Relaxed surfaces of Cu3S2 (P-421m)

Miller indices refer to the conventional cell with roughly a = 6.1 Å, c = 4.1 Å. A slab's termination, or an adsorbate's site, needn't be the most stable one. Unless it was free, the lattice is the bulk crystal's, which may come from another functional.

A (101) slab (24 Cu and 16 S atoms), relaxed in r2SCAN:
40
Lattice="6.1632 0 0 0 7.3627 0 0 0 25.941" pbc="T T F"
S 4.634 6.229 6.603
S 4.466 2.661 7.095
Cu 3.335 4.646 7.324
Cu 3.721 0.571 7.576
Cu 0.252 6.465 7.831
Cu 2.335 2.556 8.052
Cu 5.45 4.179 8.525
Cu 5.879 1.634 8.594
S 1.483 4.558 8.571
S 1.717 0.521 8.694
Cu 3.175 6.991 10.419
S 4.574 4.964 10.514
S 4.788 1.254 10.596
Cu 2.254 4.642 10.723
Cu 0.923 0.996 10.89
Cu 4.054 3.067 11.727
Cu 5.348 6.754 11.837
S 1.766 2.753 12.015
S 1.474 6.41 12.028
Cu 0.081 4.397 12.114
Cu 3.163 1.837 13.826
S 4.848 3.482 13.926
S 4.556 7.188 13.913
Cu 2.267 6.843 14.104
Cu 0.973 3.168 14.214
Cu 4.004 5.238 15.051
Cu 5.335 1.593 15.218
S 1.706 4.981 15.345
S 1.493 1.271 15.427
Cu 0.093 6.607 15.522
S 4.798 5.714 17.247
Cu 2.798 4.601 17.347
S 4.564 1.677 17.37
Cu 2.368 2.055 17.416
Cu 5.417 3.679 17.889
Cu 3.333 7.133 18.11
Cu 0.639 5.664 18.365
Cu 0.254 1.589 18.617
S 1.384 3.573 18.846
S 1.552 0.006 19.338

A (301) slab (36 Cu and 24 S atoms), relaxed in r2SCAN with the first 23 atoms held:
60
Lattice="6.1632 0 0 0 13.5647 0 0 0 24.9831" pbc="T T F"
Cu 0 10.764 10.593
S 4.462 0.528 10.741
S 4.783 7.29 10.73
Cu 3.985 9.41 10.916
Cu 5.26 2.722 10.964
Cu 2.178 0.254 11.136
Cu 0.903 7.131 11.185
S 1.381 2.447 11.36
S 1.701 9.25 11.37
Cu 3.082 5.776 11.508
Cu 0 0.788 12.423
S 4.462 4.117 12.571
S 4.783 10.878 12.56
Cu 3.985 12.998 12.746
Cu 5.26 6.31 12.794
Cu 2.178 3.842 12.967
Cu 0.903 10.719 13.015
S 1.381 6.036 13.19
S 1.701 12.839 13.2
Cu 3.082 9.364 13.338
Cu 0 4.376 14.253
S 4.783 0.902 14.39
S 4.462 7.705 14.401
S 4.262 13.555 7.116
S 5.154 6.839 7.297
Cu 6.112 1.107 7.405
S 1.649 2.437 7.385
S 1.567 9.221 7.385
Cu 3.933 2.164 7.533
Cu 3.32 7.978 7.507
Cu 5.512 8.991 7.873
Cu 2.209 0.37 8.14
Cu 1.078 7.2 8.25
S 4.698 3.731 8.931
Cu 3.943 5.924 8.975
S 4.522 10.6 8.986
Cu 5.349 12.777 8.952
Cu 0.829 3.537 9.219
Cu 2.24 10.324 9.248
S 1.36 12.424 9.517
S 1.757 5.607 9.581
Cu 3.056 2.285 9.856
Cu 3.963 3.134 14.674
Cu 5.304 9.978 14.68
Cu 2.257 7.337 14.917
Cu 2.631 0.271 15.003
S 1.522 2.852 15.042
S 1.484 9.656 15.019
Cu 4.642 12.504 15.379
Cu 4.171 5.845 15.513
Cu 0.388 0.832 15.743
Cu 0.012 7.766 15.846
Cu 2.16 4.6 16.33
Cu 2.469 11.317 16.256
S 4.368 4.007 16.745
S 4.643 10.737 16.707
Cu 6.075 5.327 16.848
Cu 0.2 12.035 16.997
S 1.58 6.668 17.063
S 1.883 13.357 17.106

A (001) slab (18 Cu and 12 S atoms), relaxed in r2SCAN with the first 14 atoms held:
30
Lattice="6.1632 0 0 0 6.1632 0 0 0 26.2237" pbc="T T F"
Cu 5.26 2.178 11.098
Cu 0.903 3.985 11.098
S 1.381 1.701 11.163
S 4.783 4.462 11.163
Cu 0 0 12.158
Cu 3.082 3.082 12.158
Cu 2.178 0.903 13.218
S 4.462 1.381 13.153
S 1.701 4.783 13.153
Cu 3.985 5.26 13.218
Cu 5.26 2.178 15.126
Cu 0.903 3.985 15.126
S 1.381 1.701 15.191
S 4.783 4.462 15.191
S 1.335 1.606 7.167
S 4.688 4.417 7.167
Cu 5.545 2.463 7.654
Cu 2.909 3.131 7.948
Cu 0.049 5.99 7.948
S 1.685 4.766 9.111
Cu 2.157 0.885 9.181
S 4.405 1.323 9.207
Cu 3.966 5.239 9.181
Cu 1.237 0.024 16.578
Cu 3.056 1.844 16.581
Cu 3.106 4.318 16.578
Cu 4.926 6.137 16.581
Cu 0.001 3.082 17.581
S 4.669 1.588 17.977
S 1.496 4.577 17.978

A (100) slab (24 Cu and 16 S atoms), relaxed in r2SCAN with the first 18 atoms held:
40
Lattice="4.0279 0 0 0 12.3264 0 0 0 26.4664" pbc="T T F"
Cu 1.06 0.903 11.055
Cu 1.06 7.066 11.055
S 0.995 4.783 11.532
S 0.995 10.946 11.532
S 3.033 1.701 11.853
S 3.033 7.864 11.853
Cu 2.968 3.985 12.33
Cu 2.968 10.148 12.33
Cu 0 0 13.233
Cu 0 6.163 13.233
Cu 2.968 2.178 14.136
Cu 2.968 8.342 14.136
S 3.033 4.462 14.614
S 3.033 10.625 14.614
S 0.995 1.381 14.934
S 0.995 7.544 14.934
Cu 1.06 5.26 15.412
Cu 1.06 11.423 15.412
Cu 2.808 0.337 8.284
S 3.155 4.576 8.347
Cu 2.819 8.192 8.289
S 3.071 10.392 8.306
Cu 2.081 2.779 8.523
S 0.766 1.13 8.695
S 0.833 7.432 8.747
Cu 1.144 5.207 9.137
Cu 1.072 11.145 9.189
Cu 4.015 3.145 10.129
Cu 4.023 9.211 10.227
Cu 4.023 9.278 16.24
Cu 4.015 3.018 16.338
Cu 1.144 0.956 17.33
Cu 1.072 7.345 17.278
S 0.833 11.058 17.72
S 0.766 5.033 17.771
Cu 2.081 3.384 17.943
S 3.155 1.588 18.119
Cu 2.808 5.826 18.182
S 3.071 8.097 18.161
Cu 2.819 10.297 18.177
